Relaxed surfaces of BiRuO4 (P21/c)

Miller indices refer to the conventional cell with roughly a = 7.6 Å, b = 5.4 Å, c = 7.6 Å, beta = 100.5°. A slab's termination, or an adsorbate's site, needn't be the most stable one. Unless it was free, the lattice is the bulk crystal's, which may come from another functional.

A (111) slab (24 Bi, 96 O and 24 Ru atoms), relaxed in r2SCAN:
144
Lattice="9.3247 0 0 4.0055 18.0902 0 0 0 24.7691" pbc="T T F"
O 7.834 2.9 7.381
O 9.837 11.945 7.381
O 9.189 0.738 7.453
O 11.192 9.783 7.453
O 10.088 4.582 7.669
O 9.112 7.443 7.677
O 12.091 13.627 7.669
O 11.115 16.488 7.677
Ru 9.53 2.848 7.86
Bi 3.442 4.511 7.876
O 5.525 4.889 7.948
Ru 11.532 11.893 7.86
Bi 5.445 13.556 7.876
O 7.528 13.934 7.948
O 3.912 7.138 8.127
O 5.915 16.183 8.127
Bi 6.133 6.996 8.22
Bi 8.136 16.042 8.22
O 3.88 0.272 8.303
O 1.902 2.197 8.328
Ru 10.061 8.76 8.302
O 5.882 9.318 8.303
O 3.904 11.242 8.329
Ru 12.064 17.805 8.302
O 4.244 2.939 9.114
O 6.247 11.984 9.114
Bi 6.493 3.402 9.371
Bi 8.496 12.447 9.371
O 6.963 0.632 9.468
Ru 3.184 1.36 9.543
O 8.966 9.677 9.468
Ru 5.187 10.405 9.543
O 9.087 3.369 9.631
O 11.089 12.414 9.631
O 2.836 5.366 9.735
Bi 9.62 5.606 9.67
O 10.928 7.853 9.665
O 4.839 14.411 9.735
Bi 11.623 14.651 9.67
O 12.931 16.898 9.665
O 7.385 5.459 9.789
O 9.388 14.504 9.789
Ru 3.413 7.339 9.951
Ru 5.416 16.384 9.951
O 1.842 0.135 10.23
O 5.377 6.987 10.229
O 3.844 9.18 10.23
O 7.379 16.032 10.23
O 4.563 0.848 10.867
O 6.565 9.893 10.867
O 7.984 7.511 11.117
O 9.986 16.556 11.118
Ru 6.39 0.294 11.349
O 2.428 2.41 11.256
Ru 8.393 9.339 11.349
O 4.431 11.455 11.256
Bi 9.544 1.79 11.455
O 6.936 2.166 11.536
O 5.603 4.546 11.516
Ru 6.642 6.197 11.524
Bi 11.547 10.835 11.456
O 8.938 11.211 11.536
O 7.606 13.591 11.515
Ru 8.645 15.242 11.524
O 10.256 4.795 11.647
O 12.259 13.84 11.647
Bi 3.168 4.384 11.897
O 2.945 7.082 11.862
Bi 5.171 13.429 11.897
O 4.947 16.128 11.861
O 10.154 8.909 12.036
O 12.156 17.954 12.036
O 7.798 5.25 12.733
O 9.801 14.295 12.733
Bi 3.456 0.73 12.872
O 5.683 7.076 12.908
Bi 5.459 9.775 12.872
O 7.685 16.121 12.908
O 5.693 0.319 13.122
O 7.696 9.364 13.122
O 9.013 2.948 13.233
Ru 1.985 7.962 13.245
O 11.016 11.993 13.233
Ru 3.988 17.007 13.245
O 1.021 0.568 13.254
Bi 6.405 3.324 13.314
O 3.024 9.613 13.253
Bi 8.408 12.369 13.314
Ru 9.559 4.82 13.42
Ru 11.562 13.865 13.42
O 4.196 2.704 13.513
O 6.199 11.749 13.513
O 9.968 6.648 13.652
O 11.971 15.693 13.652
O 2.062 4.266 13.902
O 4.065 13.311 13.902
O 4.783 4.979 14.539
O 3.251 7.172 14.54
O 6.786 14.024 14.539
O 5.253 16.217 14.54
Ru 5.214 6.82 14.818
Ru 7.217 15.865 14.818
O 10.567 8.7 14.98
O 5.791 8.793 15.034
O 12.57 17.745 14.98
O 7.794 17.838 15.034
O 6.862 1.744 15.138
O 7.024 6.306 15.104
Bi 8.332 8.553 15.1
O 8.865 10.79 15.138
O 9.026 15.351 15.104
Bi 10.335 17.598 15.099
Ru 3.44 3.754 15.226
Ru 5.443 12.799 15.226
O 8.986 4.482 15.301
O 10.989 13.527 15.301
Bi 9.456 1.712 15.398
Bi 11.458 10.757 15.398
O 2.38 2.175 15.655
O 4.383 11.22 15.655
O 4.723 2.917 16.44
O 6.726 11.962 16.441
O 2.745 4.841 16.466
Ru 7.891 5.399 16.467
Bi 2.494 7.162 16.549
O 4.747 13.886 16.466
Ru 9.893 14.444 16.467
Bi 4.496 16.207 16.549
O 4.716 7.021 16.643
O 6.718 16.066 16.643
O 1.099 0.224 16.821
O 3.102 9.269 16.821
Bi 3.182 0.602 16.893
Ru 6.419 2.266 16.909
Bi 5.185 9.648 16.893
Ru 8.422 11.311 16.909
O 5.861 0.532 17.1
O 8.84 6.716 17.092
O 7.863 9.577 17.1
O 10.842 15.761 17.092
O 6.76 4.376 17.316
O 8.763 13.421 17.316
O 8.115 2.214 17.389
O 10.118 11.259 17.389

A (122) slab (24 Bi, 96 O and 24 Ru atoms), relaxed in r2SCAN:
144
Lattice="9.3247 0 0 0.7994 15.9051 0 0 0 27.9566" pbc="T T F"
O 9.05 10.604 6.759
O 3.922 1.257 7.536
O 3.117 3.927 7.581
O 2.834 14.9 7.742
Bi 4.937 14.779 8.034
O 4.474 12.654 8.137
Bi 2.329 12.265 8.245
O 6.628 9.742 8.345
Ru 8.527 10.328 8.335
Ru 3.233 2.532 8.533
O 6.079 6.776 8.723
O 9.752 15.881 8.898
O 8.618 8.606 9.042
O 1.714 1.606 9.129
O 6.948 2.865 9.052
O 7.875 11.848 9.209
O 0.902 10.703 9.272
Ru 6.833 8.118 9.399
Ru 2.113 15.589 9.412
O 2.615 8.466 9.527
O 1.62 13.653 9.724
O 0.73 6.28 9.764
Bi 5.479 11.457 9.791
Bi 8.372 14.077 9.752
O 4.452 2.339 9.93
Bi 2.855 6.207 9.949
O 3.238 11.212 9.908
O 4.166 15.338 9.933
Bi 0.213 3.534 10.125
O 2.384 3.964 10.086
O 6.195 13.68 10.089
Ru 6.38 1.949 10.378
O 5.634 9.003 10.54
O 6.15 0.107 10.567
Ru 2.04 9.797 10.591
O 7.616 7.269 10.986
O 8.237 1.776 11.055
O 1.726 15.796 11.348
O 0.59 8.77 11.436
Ru 5.418 14.91 11.403
Ru 9.436 6.894 11.455
O 8.795 4.941 11.65
Bi 6.301 5.394 11.741
O 8.961 13.562 11.7
Bi 3.336 2.871 11.93
O 5.955 2.929 11.884
O 2.107 6.544 11.938
O 1.051 2.664 11.953
O 4.123 4.926 12.018
O 3.335 9.376 12.021
O 1.3 11.17 12.018
O 4.308 13.464 11.96
Bi 1.963 13.29 12.07
Bi 8.463 10.6 12.178
O 5.633 10.991 12.215
Ru 9.313 1.123 12.49
Ru 5.218 9.084 12.465
O 3.829 0.276 12.604
O 4.928 7.173 12.623
O 6.567 14.296 12.849
O 7.065 8.909 13.098
O 8.777 15.856 13.207
Ru 3.394 6.142 13.407
O 8.987 6.981 13.412
Ru 8.332 14.019 13.532
O 6.93 4.923 13.679
O 7.885 12.127 13.699
Bi 5.229 12.51 13.727
O 1.338 0.713 13.894
O 8.51 2.36 13.905
Bi 9.235 4.508 13.933
O 2.311 4.63 13.909
O 9.229 9.776 14.048
Bi 2.304 9.898 14.023
O 3.029 12.046 14.052
O 0.876 13.693 14.062
Bi 6.31 1.896 14.229
O 3.654 2.279 14.258
O 4.609 9.483 14.278
Ru 3.207 0.387 14.424
O 2.553 7.425 14.545
Ru 8.146 8.264 14.55
O 3.563 14.455 14.749
O 4.475 5.497 14.859
O 4.973 0.11 15.108
O 6.612 7.233 15.334
O 7.71 14.13 15.353
Ru 6.322 5.322 15.491
Ru 2.226 13.283 15.467
O 5.907 3.415 15.741
Bi 3.077 3.806 15.778
Bi 0.252 1.116 15.887
O 0.915 3.236 15.939
O 8.205 5.03 15.936
O 7.416 9.48 15.939
O 7.232 0.942 15.996
O 9.433 7.862 16.018
Bi 8.204 11.535 16.027
O 1.164 11.742 16.003
O 5.585 11.477 16.073
Bi 5.239 9.012 16.216
O 2.579 0.844 16.256
O 2.744 9.465 16.307
O 1.625 5.636 16.521
Ru 2.104 7.512 16.501
O 1.289 14.515 16.608
Ru 6.921 15.401 16.554
O 3.303 12.63 16.902
O 3.924 7.137 16.971
Ru 9.499 4.609 17.365
O 5.906 5.403 17.416
O 5.389 14.299 17.39
Ru 5.16 12.457 17.578
Bi 2.002 10.872 17.832
O 5.345 0.726 17.867
O 9.156 10.442 17.87
O 8.301 3.194 18.049
Bi 8.684 8.199 18.007
O 7.087 12.067 18.026
O 8.173 14.973 18.024
Bi 3.168 0.329 18.205
O 0.595 0.753 18.233
Bi 6.061 2.949 18.165
O 1.485 8.126 18.192
O 8.925 5.94 18.429
Ru 0.901 14.722 18.544
Ru 4.707 6.288 18.558
O 3.665 2.558 18.748
O 1.313 3.703 18.684
O 9.825 12.8 18.827
O 2.922 5.8 18.915
O 4.592 11.541 18.904
O 2.587 14.43 19.058
O 5.46 7.63 19.234
Ru 8.307 11.874 19.424
Ru 3.012 4.078 19.622
O 4.912 4.664 19.612
Bi 9.211 2.141 19.711
O 7.065 1.752 19.819
Bi 7.402 15.532 19.922
O 9.505 15.411 20.215
O 8.423 10.479 20.376
O 7.618 13.149 20.42
O 2.49 3.802 21.198

A (122) slab (24 Bi, 96 O and 24 Ru atoms, net moment 3.3 μB), relaxed in r2SCAN:
144
Lattice="9.3247 0 0 0.7994 15.9051 0 0 0 27.9566" pbc="T T F"
O 9.044 10.589 6.683
O 3.89 1.255 7.508
O 3.13 3.936 7.575
O 2.821 14.853 7.738
Bi 4.93 14.818 8.022
O 4.465 12.668 8.124
Ru 8.538 10.371 8.248
Bi 2.334 12.351 8.218
O 6.687 9.809 8.337
Ru 3.231 2.538 8.524
O 6.192 6.841 8.608
O 9.748 15.894 8.897
O 6.958 2.837 9.021
O 8.669 8.665 9.036
O 7.841 11.928 9.025
O 1.706 1.618 9.105
O 0.768 10.762 9.307
Ru 6.901 8.148 9.401
Ru 2.109 15.602 9.424
O 2.582 8.481 9.5
O 1.62 13.673 9.738
O 0.736 6.295 9.764
O 3.19 11.206 9.847
Bi 5.462 11.493 9.773
Bi 8.366 14.111 9.755
O 4.459 2.329 9.904
O 4.158 15.359 9.915
Bi 2.859 6.209 9.959
Bi 0.22 3.53 10.127
O 2.396 3.972 10.083
O 6.187 13.686 10.07
Ru 6.392 1.945 10.364
O 5.649 8.976 10.515
O 6.172 0.106 10.6
Ru 2.025 9.794 10.591
O 8.246 1.793 11.049
O 7.645 7.237 10.969
O 1.739 15.809 11.339
O 0.59 8.761 11.428
Ru 5.413 14.914 11.399
Ru 9.437 6.884 11.464
O 8.817 4.938 11.658
O 8.947 13.545 11.698
Bi 6.299 5.364 11.761
Bi 3.346 2.859 11.925
O 5.957 2.947 11.855
O 2.106 6.534 11.939
O 4.301 13.435 11.936
O 1.065 2.664 11.953
O 4.129 4.917 12.046
O 3.323 9.397 11.991
O 1.299 11.174 12.012
Bi 1.968 13.294 12.077
Bi 8.455 10.621 12.181
O 5.641 10.982 12.202
Ru 5.23 9.08 12.441
Ru 9.317 1.129 12.496
O 3.825 0.256 12.608
O 4.919 7.18 12.626
O 6.552 14.265 12.853
O 7.081 8.891 13.064
O 8.768 15.858 13.192
Ru 3.398 6.141 13.424
O 8.999 6.973 13.407
Ru 8.329 14.023 13.526
O 6.938 4.918 13.694
O 7.883 12.119 13.712
Bi 5.229 12.51 13.709
O 1.338 0.704 13.889
O 8.527 2.353 13.911
O 2.312 4.633 13.925
Bi 9.236 4.503 13.952
O 9.227 9.773 14.031
Bi 2.304 9.903 14.004
O 3.013 12.053 14.046
O 0.877 13.702 14.068
Bi 6.311 1.896 14.248
O 3.656 2.287 14.245
O 4.602 9.488 14.263
Ru 3.21 0.383 14.43
O 2.54 7.433 14.55
Ru 8.142 8.265 14.532
O 3.571 14.453 14.764
O 4.459 5.515 14.892
O 4.987 0.141 15.103
O 6.621 7.226 15.33
O 7.715 14.15 15.349
Ru 6.31 5.326 15.516
Ru 2.222 13.277 15.461
O 5.899 3.424 15.754
Bi 3.085 3.785 15.775
Bi 0.247 1.112 15.88
O 0.916 3.232 15.944
O 7.411 9.489 15.911
O 7.238 0.971 16.021
O 8.216 5.009 15.966
O 9.434 7.872 16.017
Bi 8.193 11.547 16.031
O 1.15 11.742 16.003
O 5.583 11.459 16.102
Bi 5.241 9.042 16.195
O 2.592 0.861 16.259
O 2.723 9.468 16.298
O 1.625 5.645 16.528
Ru 2.103 7.522 16.493
O 1.275 14.502 16.618
Ru 6.926 15.397 16.558
O 3.293 12.613 16.907
O 3.894 7.169 16.987
Ru 9.514 4.612 17.366
O 5.891 5.43 17.441
O 5.368 14.3 17.356
Ru 5.147 12.461 17.593
Bi 1.995 10.876 17.83
O 5.352 0.72 17.886
O 9.143 10.434 17.874
Bi 8.681 8.197 17.998
O 8.181 14.952 18.041
O 8.35 3.2 18.109
O 7.08 12.077 18.053
Bi 3.173 0.295 18.202
O 0.595 0.733 18.218
Bi 6.077 2.913 18.184
O 1.479 8.111 18.193
O 8.957 5.925 18.456
Ru 0.906 14.709 18.533
O 1.447 3.644 18.649
Ru 4.639 6.258 18.555
O 3.699 2.478 18.931
O 2.87 5.741 18.921
O 4.581 11.569 18.936
O 9.833 12.788 18.852
O 2.591 14.417 19.06
O 5.348 7.565 19.349
Ru 8.309 11.868 19.432
O 4.852 4.597 19.62
Bi 9.206 2.055 19.739
Ru 3.002 4.035 19.708
O 7.075 1.738 19.833
Bi 7.409 15.493 19.934
O 9.518 15.458 20.218
O 8.409 10.47 20.381
O 7.649 13.151 20.449
O 2.496 3.817 21.273

A (10-2) slab (16 Bi, 64 O and 16 Ru atoms), relaxed in r2SCAN:
96
Lattice="5.4677 0 0 0 15.3586 0 0 0 28.3673" pbc="T T F"
O 3.884 2.742 6.346
O 4.318 10.421 6.346
O 0.417 4.793 7.109
O 2.317 12.473 7.109
Ru 4.341 3.987 7.393
Ru 3.861 11.667 7.393
O 3.169 5.324 7.745
O 5.033 13.003 7.745
Bi 3.754 7.663 8.462
Bi 4.447 15.342 8.462
O 1.068 0.861 8.573
O 1.666 8.541 8.573
O 4.921 3.37 9.032
O 3.28 11.05 9.032
Bi 1.402 4.826 9.368
Bi 1.332 12.506 9.368
O 5.437 6.52 9.599
O 2.765 14.199 9.599
O 3.477 1.281 10.067
O 2.607 6.736 10.063
O 4.724 8.961 10.067
O 0.127 14.415 10.063
Ru 1.662 0.37 10.24
Ru 1.072 8.049 10.24
Ru 4.441 2.772 10.886
O 2.959 4.058 10.923
Ru 3.76 10.452 10.886
O 5.243 11.737 10.923
O 0.643 1.885 11.044
O 2.091 9.564 11.044
O 0.065 4.358 11.453
O 2.669 12.037 11.453
Bi 4.158 6.106 11.922
Bi 4.044 13.785 11.922
O 0.786 7.39 12.084
O 1.948 15.069 12.084
O 3.811 2.265 12.623
O 4.391 9.945 12.623
Bi 1.7 3.349 12.817
Bi 1.034 11.029 12.817
O 2.453 5.395 13.327
O 0.281 13.074 13.327
O 5.173 0.175 13.757
O 3.029 7.854 13.757
O 5.266 5.755 13.854
Ru 1.268 6.957 13.877
O 2.935 13.434 13.854
Ru 1.466 14.636 13.877
Ru 4.2 1.635 14.484
O 0.201 2.838 14.507
Ru 4.002 9.314 14.484
O 2.533 10.517 14.507
O 2.438 0.739 14.603
O 0.295 8.418 14.603
O 3.015 3.197 15.033
O 5.187 10.877 15.033
Bi 3.767 5.243 15.545
Bi 4.434 12.922 15.545
O 1.657 6.327 15.738
O 1.077 14.006 15.738
O 4.681 1.202 16.276
O 3.52 8.881 16.276
Bi 1.31 2.487 16.44
Bi 1.423 10.166 16.44
O 5.403 4.234 16.908
O 2.799 11.913 16.908
O 4.824 6.706 17.317
O 3.377 14.386 17.317
O 2.509 4.534 17.438
O 0.225 12.214 17.438
Ru 1.026 5.82 17.475
Ru 1.707 13.499 17.475
Ru 4.396 0.543 18.12
Ru 3.805 8.222 18.12
O 2.861 1.856 18.297
O 1.99 7.311 18.293
O 5.34 9.535 18.297
O 0.744 14.99 18.293
O 0.032 2.072 18.761
O 2.702 9.751 18.761
Bi 4.067 3.766 18.992
Bi 4.135 11.445 18.992
O 0.547 5.222 19.329
O 2.187 12.901 19.329
O 3.803 0.052 19.788
O 4.399 7.731 19.788
Bi 1.714 0.929 19.898
Bi 1.02 8.609 19.898
O 2.298 3.267 20.614
O 0.436 10.946 20.614
Ru 1.127 4.604 20.968
Ru 1.607 12.283 20.968
O 5.051 3.797 21.252
O 3.151 11.477 21.252
O 1.585 5.848 22.016
O 1.149 13.527 22.016

A (001) slab (16 Bi, 64 O and 16 Ru atoms), relaxed in r2SCAN:
96
Lattice="5.4677 0 0 0 14.9572 0 0 0 28.528" pbc="T T F"
O 1.804 2.474 7.29
O 1.804 9.952 7.29
Bi 3.87 1.46 7.696
Bi 3.87 8.939 7.696
O 0.056 6.158 7.825
O 0.056 13.637 7.825
O 3.036 6.919 8.174
O 3.036 14.398 8.174
O 4.905 3.581 8.404
O 4.905 11.059 8.404
Ru 4.084 5.325 8.569
Ru 4.084 12.803 8.569
Ru 1.262 2.954 8.963
O 2.342 4.504 8.999
Ru 1.262 10.433 8.964
O 2.342 11.982 8.999
O 0.092 1.291 9.189
O 0.092 8.769 9.189
O 2.725 1.747 9.512
O 2.725 9.225 9.512
Bi 1.284 6.924 9.601
Bi 1.284 14.402 9.601
O 4.759 5.637 10.255
O 4.759 13.116 10.255
O 0.895 3.251 10.949
O 0.895 10.73 10.949
Bi 4.28 2.131 11.373
Bi 4.28 9.61 11.373
O 2.706 7.047 11.526
O 2.706 14.525 11.526
O 5.277 0.211 11.907
O 5.277 7.689 11.907
O 3.204 4.388 12.141
Ru 4.175 6.028 12.131
O 3.204 11.866 12.141
Ru 4.174 13.506 12.131
Ru 1.445 3.688 12.726
O 0.453 5.323 12.731
Ru 1.445 11.166 12.726
O 0.453 12.802 12.731
O 2.572 2.04 12.925
O 2.572 9.518 12.925
O 5.451 2.614 13.278
O 5.451 10.093 13.278
Bi 1.516 0.124 13.434
Bi 1.516 7.602 13.434
O 3.577 6.455 13.896
O 3.577 13.934 13.896
O 1.891 4.024 14.632
O 1.891 11.503 14.632
Bi 3.951 2.877 15.094
Bi 3.951 10.356 15.094
O 0.016 0.387 15.25
O 0.016 7.865 15.25
O 2.895 0.961 15.603
O 2.895 8.439 15.603
O 5.015 5.156 15.797
Ru 4.023 6.792 15.802
O 5.015 12.634 15.798
Ru 4.023 14.27 15.802
Ru 1.293 4.452 16.397
O 2.264 6.092 16.387
Ru 1.293 11.93 16.397
O 2.264 13.57 16.387
O 0.191 2.79 16.621
O 0.191 10.269 16.621
O 2.762 3.433 17.002
O 2.762 10.911 17.002
Bi 1.188 0.87 17.155
Bi 1.188 8.348 17.155
O 4.572 7.228 17.579
O 4.572 14.707 17.579
O 0.709 4.842 18.273
O 0.709 12.321 18.273
Bi 4.184 3.556 18.927
Bi 4.184 11.034 18.927
O 2.743 1.254 19.016
O 2.743 8.733 19.016
O 5.376 1.71 19.339
O 5.376 9.189 19.339
O 3.126 5.976 19.529
O 3.126 13.454 19.529
Ru 4.206 0.047 19.565
Ru 4.206 7.525 19.565
Ru 1.384 5.155 19.959
Ru 1.384 12.633 19.959
O 0.562 6.899 20.124
O 0.562 14.377 20.124
O 2.432 3.56 20.354
O 2.432 11.039 20.354
O 5.412 4.321 20.703
O 5.412 11.8 20.703
Bi 1.598 1.541 20.832
Bi 1.598 9.019 20.832
O 3.664 0.527 21.238
O 3.664 8.005 21.239

A (11-2) slab (32 Bi, 128 O and 32 Ru atoms), relaxed in r2SCAN with the first 84 atoms held:
192
Lattice="13.2905 0 0 2.6043 15.1362 0 0 0 27.0137" pbc="T T F"
O 10.128 0.549 11.343
O 7.085 2.206 11.335
O 5.13 5.593 11.341
O 2.395 6.446 11.318
O 4.785 8.118 11.343
O 1.742 9.774 11.335
O 13.078 13.161 11.341
O 10.343 14.014 11.318
Ru 6.076 3.935 11.417
Ru 14.023 11.503 11.417
Bi 9.349 2.661 11.505
Ru 12.582 3.959 11.51
Bi 4.006 10.229 11.505
Ru 7.239 11.527 11.51
O 3.88 0.123 11.726
Bi 2.415 2.711 11.698
O 11.828 7.691 11.726
Bi 10.363 10.279 11.698
Bi 6.17 0.385 12.306
O 4.705 2.973 12.278
Bi 14.118 7.953 12.306
O 12.653 10.541 12.278
Bi 12.527 0.435 12.499
Ru 3.951 6.706 12.494
Bi 7.184 8.003 12.499
Ru 11.899 14.274 12.494
Ru 10.457 6.73 12.588
Ru 5.114 14.298 12.588
O 1.501 0.89 12.669
O 11.748 2.547 12.661
O 0.847 4.218 12.686
O 11.403 5.071 12.663
O 9.448 8.458 12.669
O 6.405 10.115 12.661
O 8.795 11.786 12.686
O 6.059 12.64 12.663
O 8.253 0.514 13.246
O 6.651 4.363 13.249
O 2.91 8.082 13.246
O 14.598 11.931 13.249
O 8.736 6.116 13.375
O 3.393 13.684 13.375
O 3.299 5.322 13.639
O 11.246 12.891 13.639
O 9.125 3.356 13.767
O 5.383 7.076 13.765
O 3.781 10.924 13.767
O 13.33 14.644 13.765
O 2.586 2.98 14.345
O 11.187 7.22 14.328
O 10.533 10.548 14.345
O 5.844 14.788 14.328
O 5.629 1.323 14.353
Ru 1.577 4.709 14.426
O 13.922 6.367 14.351
O 13.576 8.892 14.353
Ru 9.525 12.277 14.426
O 8.579 13.935 14.351
Bi 4.85 3.435 14.515
Ru 8.083 4.733 14.519
Bi 12.797 11.004 14.515
Ru 2.74 12.301 14.519
O 12.672 0.897 14.736
Bi 11.207 3.485 14.708
O 7.329 8.465 14.736
Bi 5.864 11.053 14.708
Bi 1.671 1.159 15.316
O 13.497 3.747 15.288
Bi 9.619 8.727 15.316
O 8.154 11.315 15.288
Bi 8.028 1.209 15.508
Ru 12.743 7.48 15.504
Bi 2.685 8.777 15.508
Ru 7.4 15.048 15.504
Ru 5.958 7.504 15.597
Ru 13.905 15.072 15.597
O 10.293 1.664 15.679
O 7.25 3.321 15.67
O 9.639 4.992 15.696
O 6.904 5.846 15.673
O 4.95 9.233 15.679
O 1.906 10.889 15.67
O 4.296 12.56 15.696
O 14.851 13.414 15.673
O 11.22 3.421 6.926
O 5.877 10.989 6.926
O 3.29 4.071 7.358
O 11.237 11.639 7.359
O 4.764 1.612 7.862
O 12.711 9.18 7.862
O 6.908 5.794 8.321
O 2.295 6.553 8.297
O 14.855 13.362 8.321
O 10.242 14.121 8.297
Ru 10.573 3.276 8.498
O 9.533 4.825 8.468
O 9.164 7.497 8.503
Ru 5.23 10.844 8.498
O 4.19 12.393 8.468
O 3.821 15.066 8.503
O 11.658 1.489 8.595
Bi 0.446 1.88 8.577
Ru 3.822 3.087 8.595
O 6.315 9.058 8.595
Bi 8.393 9.448 8.577
Ru 11.769 10.655 8.595
Bi 6.731 1.688 8.752
Bi 14.678 9.256 8.752
O 9.232 2.168 9.176
O 3.889 9.736 9.176
Bi 5.375 7.217 9.318
Bi 13.323 14.785 9.318
Ru 8.346 5.928 9.417
Ru 3.003 13.497 9.417
Bi 11.487 7.225 9.474
Bi 6.144 14.794 9.474
O 2.866 1.758 9.597
O 5.465 3.354 9.566
O 10.813 9.326 9.596
O 13.413 10.923 9.566
Ru 1.665 5.87 9.739
Ru 9.612 13.438 9.739
O 5.893 0.121 9.88
O 2.753 4.298 9.946
O 13.84 7.689 9.88
O 10.701 11.866 9.946
O 13.28 5.184 10.127
O 7.937 12.752 10.127
O 11.132 3.693 10.302
O 7.246 7.235 10.342
O 5.789 11.261 10.302
O 15.193 14.803 10.342
O 7.775 4.514 10.616
O 2.432 12.082 10.616
O 13.626 2.469 10.668
O 8.283 10.037 10.667
O 9.876 6.379 10.772
O 4.533 13.947 10.772
O 2.158 5.059 16.241
O 10.106 12.627 16.241
O 3.751 1.401 16.346
O 11.699 8.97 16.346
O 4.26 6.925 16.398
O 12.207 14.493 16.398
O 6.246 0.177 16.712
O 4.788 4.203 16.672
O 14.193 7.745 16.712
O 12.735 11.771 16.672
O 12.045 6.254 16.887
O 6.702 13.822 16.887
O 11.485 3.75 17.133
O 9.281 7.141 17.068
O 6.141 11.318 17.133
O 3.937 14.709 17.068
Ru 10.37 5.569 17.275
Ru 5.026 13.137 17.275
O 11.912 0.516 17.448
O 1.221 2.113 17.417
O 6.569 8.084 17.448
O 9.169 9.681 17.417
Bi 13.838 4.213 17.54
Bi 8.495 11.781 17.54
Ru 3.689 5.51 17.597
Ru 11.636 13.078 17.597
Bi 6.659 4.222 17.696
Bi 14.606 11.79 17.696
O 8.145 1.702 17.837
O 2.802 9.27 17.838
Bi 10.646 2.183 18.261
Bi 5.303 9.751 18.261
Ru 0.265 0.783 18.418
Bi 3.641 1.99 18.437
O 5.719 2.381 18.418
Ru 8.213 8.351 18.418
Bi 11.589 9.558 18.437
O 13.667 9.949 18.418
Ru 6.804 0.594 18.515
O 2.87 3.941 18.511
O 2.501 6.613 18.546
Ru 1.461 8.162 18.515
O 10.818 11.509 18.511
O 10.449 14.181 18.546
O 9.739 4.886 18.717
O 5.126 5.644 18.692
O 4.396 12.454 18.717
O 13.074 13.212 18.692
O 12.614 2.258 19.152
O 7.27 9.826 19.152
O 8.744 7.368 19.655
O 3.401 14.936 19.655
O 6.158 0.449 20.088
O 14.105 8.017 20.088

A (11-1) slab (24 Bi, 96 O and 24 Ru atoms), relaxed in r2SCAN with the first 48 atoms held:
144
Lattice="9.3247 0 0 0.5058 16.295 0 0 0 25.933" pbc="T T F"
O 3.647 1.816 11.227
Ru 9.343 8.119 11.214
O 8.562 9.964 11.227
Ru 4.934 16.267 11.214
Bi 7.612 4.13 11.401
O 0.797 6.38 11.352
Bi 3.202 12.277 11.401
O 5.712 14.528 11.352
O 8.118 1.932 11.464
O 3.709 10.079 11.464
Bi 1.42 1.673 11.843
O 0.913 3.871 11.781
Bi 6.335 9.82 11.843
O 5.828 12.018 11.781
O 3.825 7.57 11.892
O 8.74 15.717 11.892
O 5.384 3.986 12.018
Ru 4.603 5.831 12.03
O 0.975 12.134 12.018
Ru 9.518 13.978 12.03
O 5.719 0.647 12.51
O 1.309 8.795 12.51
O 7.923 7.91 12.593
O 3.514 16.057 12.593
Ru 7.587 0.879 13.083
Ru 3.177 9.027 13.083
O 3.509 5.244 13.446
O 8.188 5.234 13.425
O 3.778 13.382 13.425
O 8.424 13.392 13.446
O 5.772 6.484 13.472
O 1.363 14.631 13.472
Bi 4.684 2.516 13.58
Bi 1.141 5.221 13.648
Bi 9.599 10.663 13.58
Bi 6.056 13.368 13.648
O 0.053 1.253 13.757
O 2.316 2.492 13.783
O 6.962 2.503 13.804
O 4.968 9.4 13.757
O 7.231 10.64 13.783
O 2.552 10.65 13.804
Ru 7.563 6.858 14.146
Ru 3.153 15.005 14.146
O 2.817 7.974 14.636
O 7.732 16.122 14.636
O 9.431 7.089 14.719
O 5.022 15.237 14.719
O 2.283 7.244 6.268
O 7.197 15.392 6.269
O 3.213 4.5 6.75
O 8.128 12.648 6.749
O 8.835 3.377 6.9
O 4.425 11.525 6.9
Bi 1.971 2.389 7.337
Ru 3.096 6.145 7.32
Bi 6.886 10.536 7.337
Ru 8.011 14.293 7.32
O 2.071 0.162 7.548
O 6.986 8.31 7.548
O 4.032 1.978 7.749
O 8.947 10.125 7.749
O 6.922 5.678 7.8
O 2.513 13.826 7.8
Bi 9.261 8.001 7.92
Bi 4.852 16.148 7.92
Ru 7.906 4.215 8.083
Ru 3.497 12.363 8.083
O 4.447 6.988 8.228
O 9.362 15.136 8.228
O 1.829 6.229 8.707
O 6.744 14.377 8.707
Ru 6.303 7.183 8.997
Ru 1.894 15.331 8.997
O 2.175 3.287 9.248
O 7.09 11.435 9.248
O 6.96 3.165 9.296
O 2.55 11.313 9.296
O 9.025 4.573 9.541
O 4.616 12.72 9.541
O 0.677 0.711 9.749
O 5.427 0.707 9.68
Bi 4.42 3.129 9.696
O 8.162 7.48 9.709
O 1.018 8.855 9.68
O 5.593 8.859 9.749
Bi 9.335 11.276 9.696
O 3.753 15.628 9.709
Bi 7.839 0.438 9.905
Bi 3.43 8.585 9.905
Ru 1.487 4.969 10.196
Ru 6.402 13.116 10.196
O 5.876 6.136 10.539
O 1.467 14.284 10.539
O 3.32 5.123 10.736
O 8.235 13.271 10.736
Ru 1.275 1.866 15.183
Ru 6.19 10.013 15.183
O 2.016 0.164 15.292
O 0.562 3.761 15.33
O 5.071 3.864 15.323
O 6.932 8.312 15.292
O 5.477 11.909 15.33
O 0.662 12.012 15.323
Bi 4.482 5.935 15.402
Bi 9.397 14.083 15.402
O 4.978 1.358 15.777
O 7.022 5.846 15.831
O 0.568 9.505 15.777
O 2.613 13.993 15.831
Bi 7.474 3.574 15.944
O 2.164 5.878 15.94
Bi 3.064 11.721 15.944
O 7.079 14.026 15.94
Ru 1.375 7.751 15.982
Ru 6.29 15.898 15.982
O 2.455 2.537 16.531
O 7.37 10.685 16.531
O 9.12 1.727 16.65
O 4.711 9.874 16.65
Ru 4.481 2.676 17.183
Ru 9.396 10.824 17.183
Bi 1.507 4.382 17.335
Bi 6.421 12.53 17.335
O 0.28 7.211 17.401
O 5.196 15.358 17.401
O 6.946 0.155 17.451
O 2.537 8.302 17.451
O 6.246 2.952 17.641
O 3.929 4.352 17.587
O 5.159 7.285 17.62
O 1.836 11.099 17.642
O 8.844 12.499 17.587
O 0.749 15.434 17.621
O 8.527 4.611 17.677
O 4.117 12.759 17.677
Bi 7.688 6.519 17.781
Bi 3.279 14.667 17.781
Ru 8.603 0.573 17.966
Ru 4.194 8.719 17.966
O 4.088 1.644 18.473
O 9.003 9.791 18.474
O 8.785 1.142 19.534
O 4.378 9.287 19.534
